Relaxed point defects in CdHgSeTe (I212121)

Each is one defect in a periodic cell, named by the atoms that it adds and removes. Nearby atoms may have rearranged, and its site needn't be the most stable one. Unless it was free, the lattice is the bulk crystal's, which may come from another functional.

Cd in place of one Se atom (Cd13Hg12Se11Te12, charge -1, atomic moments summing to 0.6 μB), relaxed in r2SCAN+rVV10:
48
Lattice="9.4988 3.1607 6.3059 9.4988 -3.1607 -6.3059 0 12.6428 0" pbc="T T T"
Cd 9.342 -1.439 -4.807
Se 9.525 4.791 -4.764
Te 12.22 8.215 -4.431
Cd 10.942 3.153 -3.229
Cd 8.051 6.391 -3.235
Cd 14.145 6.528 -3.176
Cd 8.251 -0.25 -2.579
Cd 10.249 9.992 -2.523
Se 3.272 1.541 -1.76
Se 15.709 1.556 -1.796
Te 6.349 4.766 -1.653
Te 12.678 4.708 -1.593
Se 15.81 7.856 -1.586
Se 3.175 7.956 -1.637
Te 12.717 10.998 -1.595
Se 9.556 1.72 -1.457
Se 9.411 7.777 -1.409
Te 6.117 11.061 -1.379
Hg 17.76 0.316 -0.502
Hg 1.316 2.827 -0.438
Hg 11.275 0.196 -0.051
Hg 14.46 3.135 -0.03
Hg 4.629 6.325 -0.037
Hg 17.501 6.377 -0.019
Hg 7.884 3.164 0.089
Hg 11.18 6.362 0.102
Hg 7.77 9.284 0.099
Hg 1.734 9.502 0.064
Hg 14.435 9.462 0.102
Hg 4.469 12.742 0.202
Te 2.906 4.631 1.36
Te 9.517 11.1 1.407
Te 16.059 11.277 1.44
Se 12.83 1.624 1.533
Se 6.27 1.587 1.559
Se 12.808 7.892 1.581
Se 6.029 7.973 1.596
Te 16.192 4.517 1.682
Te 9.473 4.8 1.708
Cd 4.687 3.198 2.968
Cd 14.312 6.21 3.025
Cd 11.303 9.592 2.994
Cd 7.691 12.526 3.034
Cd 11.281 3.093 3.074
Cd 7.582 6.438 3.068
Cd 14.213 12.601 3.091
Te 9.452 8.041 4.423
Te 9.574 14.016 4.49

Cd in place of one Te atom (Cd13Hg12Se12Te11, charge +4), relaxed in r2SCAN+rVV10:
48
Lattice="9.4988 3.1607 6.3059 9.4988 -3.1607 -6.3059 0 12.6428 0" pbc="T T T"
Se 9.597 -1.67 -4.849
Se 9.456 4.726 -4.672
Cd 8.251 -0.069 -3.357
Cd 11.092 3.299 -3.272
Cd 10.945 9.527 -3.158
Cd 8.121 6.336 -3.097
Cd 14.263 0.094 -3.002
Cd 14.352 6.283 -3.046
Te 6.223 4.763 -1.723
Se 3.136 1.522 -1.601
Se 15.886 1.536 -1.563
Se 9.573 1.589 -1.587
Se 9.606 7.883 -1.555
Te 6.426 11.03 -1.598
Te 12.748 4.61 -1.492
Se 15.794 7.802 -1.467
Se 3.219 7.954 -1.476
Te 12.78 10.868 -1.516
Hg 11.559 0.351 -0.366
Cd 7.64 0.512 -0.241
Hg 7.637 8.888 -0.244
Hg 17.546 0.026 -0.14
Hg 1.555 3.079 -0.107
Hg 7.938 3.633 0.015
Hg 11.157 6.341 -0.043
Hg 17.488 6.38 0.045
Hg 4.437 12.59 0.028
Hg 14.448 3.007 0.101
Hg 4.767 6.358 0.075
Hg 1.5 9.334 0.067
Hg 14.444 9.33 0.288
Se 6.182 1.619 1.569
Se 12.733 1.574 1.606
Te 3.132 4.672 1.577
Se 12.681 7.857 1.58
Te 15.985 11.147 1.647
Te 15.926 4.727 1.661
Te 9.626 4.806 1.738
Se 6.28 7.873 1.676
Te 3.096 10.932 1.703
Cd 14.047 6.182 3.096
Cd 14.034 12.497 3.06
Cd 11.248 3.055 3.174
Cd 7.746 6.293 3.175
Cd 11.62 9.207 3.502
Cd 7.272 12.913 3.514
Te 9.473 7.942 4.647
Te 9.526 14.052 4.603

Cd in place of one Te atom (Cd13Hg12Se12Te11, charge -2), loosely relaxed in r2SCAN+rVV10:
48
Lattice="9.4988 3.1607 6.3059 9.4988 -3.1607 -6.3059 0 12.6428 0" pbc="T T T"
Se 9.504 4.836 -4.908
Se 9.505 -1.584 -4.619
Cd 10.926 3.251 -3.347
Cd 8.062 6.314 -3.242
Cd 10.996 9.377 -3.174
Cd 7.951 -0.084 -3.048
Cd 4.766 9.64 -3.027
Se 3.019 7.875 -1.869
Se 9.402 1.773 -1.838
Te 12.699 4.681 -1.679
Se 9.416 7.923 -1.661
Te 12.571 11.131 -1.655
Se 3.175 1.553 -1.579
Se 15.738 1.569 -1.58
Te 6.317 4.778 -1.631
Se 15.65 7.88 -1.504
Te 6.69 10.79 -1.296
Hg 4.922 -0.009 -0.288
Hg 11.057 6.405 -0.23
Hg 4.705 6.603 -0.168
Hg 1.646 9.456 -0.18
Hg 17.414 6.45 -0.09
Hg 17.424 0.201 0.027
Hg 7.965 3.081 -0.015
Hg 14.082 9.512 0.02
Hg 10.506 12.619 -0.028
Hg 14.202 3.057 0.122
Hg 1.659 2.974 0.156
Hg 9.012 9.12 0.949
Se 6.379 7.941 1.449
Se 6.316 1.581 1.502
Te 3.248 4.814 1.514
Se 12.634 7.797 1.544
Te 3.232 11.07 1.473
Se 12.706 1.49 1.607
Te 15.861 4.742 1.61
Te 9.524 4.791 1.577
Te 15.803 11.103 1.586
Cd 9.668 11.548 2.235
Cd 4.883 3.112 3.115
Cd 11.291 3.141 3.063
Cd 7.598 6.269 3.079
Cd 11.019 9.168 3.115
Cd 4.921 9.439 3.052
Cd 14.111 6.301 3.155
Cd 7.525 12.72 3.323
Te 9.436 14.351 4.676
Te 9.399 7.674 4.81

Cd in place of one Te atom (Cd13Hg12Se12Te11, charge -1, atomic moments summing to 0.6 μB), relaxed in r2SCAN+rVV10:
48
Lattice="9.4988 3.1607 6.3059 9.4988 -3.1607 -6.3059 0 12.6428 0" pbc="T T T"
Se 9.489 4.777 -4.825
Se 9.496 -1.59 -4.661
Cd 10.892 3.17 -3.261
Cd 8.086 6.326 -3.197
Cd 10.938 9.372 -3.174
Cd 7.952 -0.11 -3.061
Cd 4.735 9.58 -3.032
Se 3.002 7.847 -1.857
Se 9.387 1.69 -1.699
Te 12.678 4.685 -1.677
Te 6.307 4.758 -1.657
Se 15.759 1.538 -1.58
Se 3.148 1.566 -1.585
Se 15.749 7.882 -1.605
Se 9.388 7.958 -1.601
Te 12.565 11.087 -1.619
Te 6.643 10.788 -1.308
Hg 4.861 -0.029 -0.297
Hg 11.037 6.408 -0.233
Hg 4.714 6.549 -0.171
Hg 17.415 6.435 -0.066
Hg 1.645 9.361 -0.086
Hg 17.43 0.149 0.015
Hg 10.896 0.21 -0.018
Hg 7.903 3.131 0.038
Hg 14.257 3.096 0.048
Hg 14.191 9.467 -0.01
Hg 1.625 3.009 0.118
Hg 8.915 9.115 1.011
Se 6.23 1.601 1.49
Te 3.206 4.814 1.523
Se 12.67 7.797 1.48
Se 6.345 7.921 1.455
Te 3.2 11.073 1.494
Se 12.758 1.585 1.624
Te 15.875 4.748 1.615
Te 9.51 4.807 1.587
Te 15.818 11.081 1.592
Cd 9.703 11.63 2.033
Cd 11.071 9.168 3.037
Cd 4.896 9.436 3.046
Cd 4.827 3.144 3.131
Cd 11.242 3.161 3.088
Cd 7.592 6.281 3.098
Cd 14.082 6.289 3.137
Cd 7.518 12.83 3.269
Te 9.475 14.268 4.696
Te 9.416 7.729 4.758

Hg in place of one Te atom (Cd32Hg33Se32Te31, charge +2), relaxed in r2SCAN+rVV10:
128
Lattice="0 -12.6428 -12.6119 0 12.6428 -12.6119 12.665 0 -12.6119" pbc="T T T"
Hg 10.765 -0.441 -31.806
Te 12.642 -4.779 -29.915
Se 9.438 -1.619 -29.909
Hg 12.664 1.576 -29.935
Cd 10.92 -3.2 -28.378
Cd 8.014 0.015 -28.368
Cd 10.695 3.358 -28.179
Te 12.621 -1.548 -26.852
Te 12.664 -7.908 -26.846
Se 9.505 -4.751 -26.791
Te 6.319 -1.597 -26.82
Se 9.486 1.542 -26.793
Hg 11.099 -6.25 -25.224
Hg 7.912 -3.271 -25.221
Hg 4.735 0.087 -25.225
Hg 7.876 3.081 -25.198
Hg 11.08 6.394 -25.244
Hg 11.085 0.099 -25.145
Se 12.659 -11.056 -23.698
Se 12.66 7.885 -23.675
Te 9.511 -7.902 -23.602
Se 6.329 -4.741 -23.644
Te 3.155 -1.571 -23.601
Te 9.487 -1.595 -23.618
Se 6.312 1.57 -23.645
Te 3.162 4.747 -23.611
Te 9.509 4.727 -23.631
Te 9.504 11.07 -23.614
Cd 11.286 -9.489 -22.11
Cd 7.748 -6.327 -22.076
Cd 4.912 -3.152 -22.075
Cd 11.255 -3.155 -22.075
Cd 1.367 0.016 -22.12
Cd 7.76 0.009 -22.076
Cd 4.874 3.13 -22.062
Cd 7.75 6.309 -22.09
Cd 11.25 9.467 -22.094
Cd 11.236 3.168 -22.046
Te 3.173 -4.756 -20.555
Te 9.493 -4.734 -20.552
Te 9.525 -10.989 -20.482
Se 6.318 -7.895 -20.508
Se 12.625 -7.872 -20.482
Se 0.041 -1.609 -20.489
Se 6.351 -1.588 -20.509
Se 12.658 -1.586 -20.492
Te 3.141 1.502 -20.491
Te 9.509 1.563 -20.529
Se 6.324 4.722 -20.519
Te 9.504 7.889 -20.546
Hg 1.902 3.587 -19.195
Hg 7.957 3.277 -18.955
Hg 4.813 6.28 -18.953
Hg 7.861 9.507 -18.961
Hg 7.792 -9.39 -18.875
Hg 4.731 -6.42 -18.905
Hg 11.075 -6.3 -18.873
Hg 1.596 -3.184 -18.884
Hg 7.945 -3.063 -18.909
Hg 4.882 -0.093 -18.878
Hg 11.094 -0.093 -18.897
Hg 11.07 6.199 -18.935
Se 9.489 -7.901 -17.394
Se 3.167 -1.571 -17.403
Te 6.272 -11.084 -17.304
Se 3.156 -7.898 -17.346
Te 6.328 -4.732 -17.336
Se 9.504 -1.578 -17.34
Te 6.382 1.615 -17.309
Se 9.501 4.74 -17.344
Se 3.21 4.786 -17.298
Te 6.329 7.904 -17.273
Cd 4.558 -9.467 -15.75
Cd 1.752 -6.327 -15.751
Cd 8.059 -6.313 -15.784
Cd 4.586 -3.156 -15.787
Cd 8.09 -0.004 -15.757
Cd 4.633 3.155 -15.759
Cd 10.921 3.154 -15.772
Cd 8.095 6.313 -15.756
Cd 1.72 6.365 -15.764
Cd 10.901 -3.15 -15.74
Cd 4.558 9.489 -15.749
Cd 1.955 -0.191 -15.574
Se 3.162 -11.069 -14.192
Te 6.327 -7.897 -14.233
Se 9.493 -4.758 -14.198
Se 3.171 -4.729 -14.205
Te 6.341 -1.595 -14.238
Se 3.184 1.608 -14.182
Se 9.504 1.582 -14.197
Te 0.049 4.689 -14.235
Te 6.352 4.74 -14.21
Se 3.159 7.898 -14.178
Hg 1.606 -9.552 -12.629
Hg 4.75 -6.223 -12.607
Hg 7.924 -3.26 -12.597
Hg 1.598 -3.246 -12.624
Hg 4.805 0.067 -12.589
Hg 11.073 0.068 -12.642
Hg 7.946 3.064 -12.603
Hg 4.768 6.419 -12.62
Hg 1.584 9.4 -12.6
Hg 1.602 3.044 -12.522
Se -0.001 -4.722 -11.063
Se 6.331 -4.739 -11.042
Te 3.155 -1.564 -11.019
Se 0 1.577 -11.004
Se 6.355 1.588 -11.031
Te 3.181 4.758 -11.005
Cd 1.407 -6.3 -9.478
Cd 4.912 -3.145 -9.476
Cd 4.908 3.153 -9.464
Cd 1.403 6.315 -9.468
Cd 1.424 -0.011 -9.43
Cd 7.79 0.03 -9.443
Te 3.169 -4.738 -7.933
Se 6.345 -1.567 -7.903
Te 3.166 1.586 -7.921
Se 0.011 4.737 -7.885
Hg 1.611 -3.048 -6.328
Hg 4.721 -0.122 -6.334
Hg 1.586 3.245 -6.298
Te 0.014 -4.688 -4.689
Se 3.163 -1.579 -4.73
Te 0.003 1.583 -4.702
Cd 1.741 0.006 -3.158
Te 0.011 -1.587 -1.618

Hg in place of one Se atom (Cd32Hg33Se31Te32, charge +2), relaxed in r2SCAN+rVV10:
128
Lattice="0 -12.6428 -12.6119 0 12.6428 -12.6119 12.665 0 -12.6119" pbc="T T T"
Hg 12.662 1.582 -36.243
Te 9.492 1.508 -33.103
Se 12.616 -1.639 -33.044
Hg 11.105 -0.099 -31.415
Te 12.638 -4.768 -29.911
Se 9.484 -1.602 -29.941
Te 6.355 1.554 -29.946
Cd 10.919 -3.163 -28.359
Cd 8.088 0.002 -28.363
Cd 10.9 3.177 -28.353
Te 6.343 -1.609 -26.852
Se 3.238 1.512 -26.851
Te 12.588 -7.907 -26.844
Se 9.489 -4.747 -26.803
Te 12.664 -1.58 -26.836
Se 9.51 1.569 -26.796
Hg 11.071 6.376 -25.252
Hg 11.108 -6.123 -25.194
Hg 7.929 -3.25 -25.197
Hg 4.895 0.099 -25.206
Hg 11.103 0.094 -25.214
Hg 7.967 3.089 -25.229
Te 9.501 -7.913 -23.698
Se 6.33 -4.743 -23.652
Te 3.164 -1.557 -23.693
Te 9.502 -1.566 -23.622
Se 6.382 1.605 -23.636
Te 9.513 4.742 -23.603
Te 3.169 4.767 -23.58
Se 6.337 7.902 -23.637
Se 12.643 7.855 -23.639
Te 9.489 11.052 -23.58
Cd 7.76 -6.333 -22.093
Cd 4.899 -3.15 -22.094
Cd 11.23 -3.133 -22.058
Cd 7.77 -0.006 -22.053
Cd 4.94 3.156 -22.081
Cd 11.257 3.152 -22.071
Cd 7.754 6.31 -22.068
Cd 11.251 9.437 -22.067
Cd 10.985 -9.221 -21.775
Cd 1.658 -0.259 -21.776
Se 6.345 -7.906 -20.514
Te 9.504 -4.755 -20.548
Te 3.177 -4.746 -20.546
Se 6.327 -1.588 -20.511
Te 3.179 1.635 -20.49
Te 9.515 1.576 -20.533
Se 6.328 4.74 -20.498
Te 9.491 7.894 -20.523
Se 6.333 11.059 -20.496
Se 0.044 4.787 -20.437
Hg 7.904 -9.379 -18.915
Hg 4.772 -6.409 -18.921
Hg 11.07 -6.352 -18.854
Hg 1.612 -3.145 -18.869
Hg 7.921 -3.085 -18.932
Hg 4.78 -0.119 -18.897
Hg 11.073 -0.113 -18.928
Hg 7.936 3.247 -18.947
Hg 4.767 6.231 -18.907
Hg 11.087 6.209 -18.934
Hg 7.908 9.564 -18.918
Hg 1.579 3.256 -18.824
Se 3.176 -7.901 -17.352
Se 9.499 -7.906 -17.351
Se 9.498 -1.586 -17.353
Te 12.662 1.586 -17.363
Se 9.489 4.743 -17.361
Te 6.34 -4.74 -17.317
Se 3.165 -1.584 -17.347
Te 0.002 1.59 -17.265
Te 6.314 1.613 -17.339
Se 3.182 4.757 -17.329
Te 0.036 7.929 -17.302
Te 6.326 7.907 -17.305
Cd 4.627 -9.489 -15.816
Cd 1.733 -6.341 -15.775
Cd 8.082 -6.319 -15.765
Cd 4.584 -3.174 -15.764
Cd 10.932 -3.154 -15.777
Cd 8.032 -0.001 -15.829
Cd 10.91 3.124 -15.843
Cd 1.744 6.316 -15.751
Cd 8.081 6.323 -15.781
Cd 4.565 9.485 -15.778
Cd 1.757 -0.014 -15.749
Cd 4.573 3.152 -15.75
Te 6.34 -7.918 -14.225
Se 3.156 -4.761 -14.198
Se 9.514 -4.733 -14.199
Te 6.338 -1.581 -14.232
Se 3.158 1.579 -14.187
Se 9.416 1.636 -14.238
Te 0.013 4.729 -14.225
Te 6.324 4.757 -14.242
Se 3.173 7.898 -14.191
Te 0.077 11.042 -14.227
Hg 10.764 -0.182 -12.962
Hg 1.907 -9.315 -12.944
Hg 4.789 -6.209 -12.633
Hg 7.9 -3.276 -12.626
Hg 1.619 -3.218 -12.629
Hg 4.721 0.06 -12.638
Hg 1.582 3.059 -12.596
Hg 7.782 3.062 -12.581
Hg 4.747 6.403 -12.596
Hg 1.581 9.276 -12.562
Se 0.016 -4.686 -11.032
Te 3.168 -1.576 -10.989
Se 0.003 1.58 -11.038
Se 6.27 1.563 -11.03
Te 3.161 4.736 -11.011
Cd 1.391 -6.273 -9.453
Cd 4.91 -3.157 -9.455
Cd 1.413 0.007 -9.461
Cd 7.7 0.014 -9.47
Cd 4.883 3.171 -9.441
Cd 1.428 6.298 -9.448
Te 3.179 -4.753 -7.918
Se 0.006 -1.574 -7.889
Te 3.161 1.567 -7.919
Se 0.004 4.727 -7.887
Hg 1.598 -3.06 -6.336
Hg 4.742 -0.095 -6.313
Hg 1.614 3.264 -6.325
Se 3.16 -1.577 -4.745
Cd 1.724 0.031 -3.227
